Relaxed structures: LaFCl2

Biaxial strain was applied to LaFCl2 in the (0001) plane. Positive strain is tensile. Indices refer to the conventional cell of the ordered crystal (P63/mmc). The atoms and the rest of the lattice relaxed, so that the only stress is the imposed one.

LaFCl2 (P63/mmc), relaxed in HSE06+D3 (VASP):
{"group": "P6_3/mmc", "cell": {"a": 4.158, "c": 13.109}, "sites": [["Cl", "4f", "1/3", "2/3", 0.6149], ["F", "2c", "1/3", "2/3", 0.25], ["La", "2b", 0, 0, 0.25]]}

LaFCl2 (P63/mmc), relaxed in vdW-DF-C09 (SIESTA) (doubtful: it relaxed to a cell whose proportions differ from the given one's by over 8%):
{"group": "P6_3/mmc", "cell": {"a": 4.147, "c": 12.081}, "sites": [["Cl", "4f", "1/3", "2/3", 0.6045], ["F", "2c", "1/3", "2/3", 0.25], ["La", "2b", 0, 0, 0.25]]}

LaFCl2 (P63/mmc), -1.6% biaxial strain in the (0001) plane, relaxed in HSE06+D3 (VASP):
{"group": "P6_3/mmc", "cell": {"a": 4.091, "c": 13.252}, "sites": [["Cl", "4f", "1/3", "2/3", 0.6142], ["F", "2c", "1/3", "2/3", 0.25], ["La", "2b", 0, 0, 0.25]]}

LaFCl2 (P63/mmc), -1.6% biaxial strain in the (0001) plane, relaxed in rev-vdW-DF2 (Quantum ESPRESSO):
{"group": "P6_3/mmc", "cell": {"a": 4.101, "c": 12.947}, "sites": [["Cl", "4f", "1/3", "2/3", 0.6103], ["F", "2c", "1/3", "2/3", 0.25], ["La", "2b", 0, 0, 0.25]]}

LaFCl2 (P63/mmc), -1.6% biaxial strain in the (0001) plane, relaxed in r2SCAN+D3(BJ) (VASP):
{"group": "P6_3/mmc", "cell": {"a": 4.092, "c": 12.911}, "sites": [["Cl", "4f", "1/3", "2/3", 0.6102], ["F", "2c", "1/3", "2/3", 0.25], ["La", "2b", 0, 0, 0.25]]}

LaFCl2 (P63/mmc), -1.6% biaxial strain in the (0001) plane, relaxed in vdW-DF-C09 (SIESTA):
{"group": "P6_3/mmc", "cell": {"a": 4.081, "c": 12.273}, "sites": [["Cl", "4f", "1/3", "2/3", 0.6043], ["F", "2c", "1/3", "2/3", 0.25], ["La", "2b", 0, 0, 0.25]]}

LaFCl2 (P63/mmc), -0.8% biaxial strain in the (0001) plane, relaxed in HSE06+D3 (VASP):
{"group": "P6_3/mmc", "cell": {"a": 4.125, "c": 13.173}, "sites": [["Cl", "4f", "1/3", "2/3", 0.6145], ["F", "2c", "1/3", "2/3", 0.25], ["La", "2b", 0, 0, 0.25]]}

LaFCl2 (P63/mmc), -0.8% biaxial strain in the (0001) plane, relaxed in rev-vdW-DF2 (Quantum ESPRESSO):
{"group": "P6_3/mmc", "cell": {"a": 4.134, "c": 12.86}, "sites": [["Cl", "4f", "1/3", "2/3", 0.6105], ["F", "2c", "1/3", "2/3", 0.25], ["La", "2b", 0, 0, 0.25]]}

LaFCl2 (P63/mmc), -0.8% biaxial strain in the (0001) plane, relaxed in r2SCAN+D3(BJ) (VASP):
{"group": "P6_3/mmc", "cell": {"a": 4.125, "c": 12.83}, "sites": [["Cl", "4f", "1/3", "2/3", 0.6105], ["F", "2c", "1/3", "2/3", 0.25], ["La", "2b", 0, 0, 0.25]]}

LaFCl2 (P63/mmc), -0.8% biaxial strain in the (0001) plane, relaxed in vdW-DF-C09 (SIESTA):
{"group": "P6_3/mmc", "cell": {"a": 4.114, "c": 12.167}, "sites": [["Cl", "4f", "1/3", "2/3", 0.6043], ["F", "2c", "1/3", "2/3", 0.25], ["La", "2b", 0, 0, 0.25]]}

LaFCl2 (P63/mmc), +0.8% biaxial strain in the (0001) plane, relaxed in HSE06+D3 (VASP):
{"group": "P6_3/mmc", "cell": {"a": 4.191, "c": 13.038}, "sites": [["Cl", "4f", "1/3", "2/3", 0.6152], ["F", "2c", "1/3", "2/3", 0.25], ["La", "2b", 0, 0, 0.25]]}

LaFCl2 (P63/mmc), +0.8% biaxial strain in the (0001) plane, relaxed in rev-vdW-DF2 (Quantum ESPRESSO):
{"group": "P6_3/mmc", "cell": {"a": 4.201, "c": 12.687}, "sites": [["Cl", "4f", "1/3", "2/3", 0.6108], ["F", "2c", "1/3", "2/3", 0.25], ["La", "2b", 0, 0, 0.25]]}

LaFCl2 (P63/mmc), +0.8% biaxial strain in the (0001) plane, relaxed in r2SCAN+D3(BJ) (VASP):
{"group": "P6_3/mmc", "cell": {"a": 4.192, "c": 12.67}, "sites": [["Cl", "4f", "1/3", "2/3", 0.611], ["F", "2c", "1/3", "2/3", 0.25], ["La", "2b", 0, 0, 0.25]]}

LaFCl2 (P63/mmc), +0.8% biaxial strain in the (0001) plane, relaxed in vdW-DF-C09 (SIESTA) (doubtful: it relaxed to a cell whose proportions differ from the given one's by over 8%):
{"group": "P6_3/mmc", "cell": {"a": 4.18, "c": 11.987}, "sites": [["Cl", "4f", "1/3", "2/3", 0.6047], ["F", "2c", "1/3", "2/3", 0.25], ["La", "2b", 0, 0, 0.25]]}

LaFCl2 (P63/mmc), +1.6% biaxial strain in the (0001) plane, relaxed in HSE06+D3 (VASP):
{"group": "P6_3/mmc", "cell": {"a": 4.224, "c": 12.963}, "sites": [["Cl", "4f", "1/3", "2/3", 0.6154], ["F", "2c", "1/3", "2/3", 0.25], ["La", "2b", 0, 0, 0.25]]}

LaFCl2 (P63/mmc), +1.6% biaxial strain in the (0001) plane, relaxed in rev-vdW-DF2 (Quantum ESPRESSO):
{"group": "P6_3/mmc", "cell": {"a": 4.234, "c": 12.6}, "sites": [["Cl", "4f", "1/3", "2/3", 0.6109], ["F", "2c", "1/3", "2/3", 0.25], ["La", "2b", 0, 0, 0.25]]}

LaFCl2 (P63/mmc), +1.6% biaxial strain in the (0001) plane, relaxed in r2SCAN+D3(BJ) (VASP):
{"group": "P6_3/mmc", "cell": {"a": 4.225, "c": 12.585}, "sites": [["Cl", "4f", "1/3", "2/3", 0.6111], ["F", "2c", "1/3", "2/3", 0.25], ["La", "2b", 0, 0, 0.25]]}

LaFCl2 (P63/mmc), +1.6% biaxial strain in the (0001) plane, relaxed in vdW-DF-C09 (SIESTA) (doubtful: it relaxed to a cell whose proportions differ from the given one's by over 8%):
{"group": "P6_3/mmc", "cell": {"a": 4.213, "c": 11.889}, "sites": [["Cl", "4f", "1/3", "2/3", 0.6047], ["F", "2c", "1/3", "2/3", 0.25], ["La", "2b", 0, 0, 0.25]]}

LaFCl2 (P63/mmc), +1.6% biaxial strain in the (0001) plane, other dimensions held, relaxed in HSE06+D3 (VASP):
{"group": "P6_3/mmc", "cell": {"a": 4.224, "c": 13.109}, "sites": [["Cl", "4f", "1/3", "2/3", 0.6167], ["F", "2c", "1/3", "2/3", 0.25], ["La", "2b", 0, 0, 0.25]]}

LaFCl2 (P63/mmc), +1.6% biaxial strain in the (0001) plane, other dimensions held, relaxed in rev-vdW-DF2 (Quantum ESPRESSO):
{"group": "P6_3/mmc", "cell": {"a": 4.234, "c": 12.774}, "sites": [["Cl", "4f", "1/3", "2/3", 0.6125], ["F", "2c", "1/3", "2/3", 0.25], ["La", "2b", 0, 0, 0.25]]}

LaFCl2 (P63/mmc), +1.6% biaxial strain in the (0001) plane, other dimensions held, relaxed in r2SCAN+D3(BJ) (VASP):
{"group": "P6_3/mmc", "cell": {"a": 4.225, "c": 12.75}, "sites": [["Cl", "4f", "1/3", "2/3", 0.6126], ["F", "2c", "1/3", "2/3", 0.25], ["La", "2b", 0, 0, 0.25]]}

LaFCl2 (P63/mmc), +1.6% biaxial strain in the (0001) plane, other dimensions held, relaxed in vdW-DF-C09 (SIESTA) (doubtful: it relaxed to a cell whose proportions differ from the given one's by over 8%):
{"group": "P6_3/mmc", "cell": {"a": 4.213, "c": 12.081}, "sites": [["Cl", "4f", "1/3", "2/3", 0.6064], ["F", "2c", "1/3", "2/3", 0.25], ["La", "2b", 0, 0, 0.25]]}
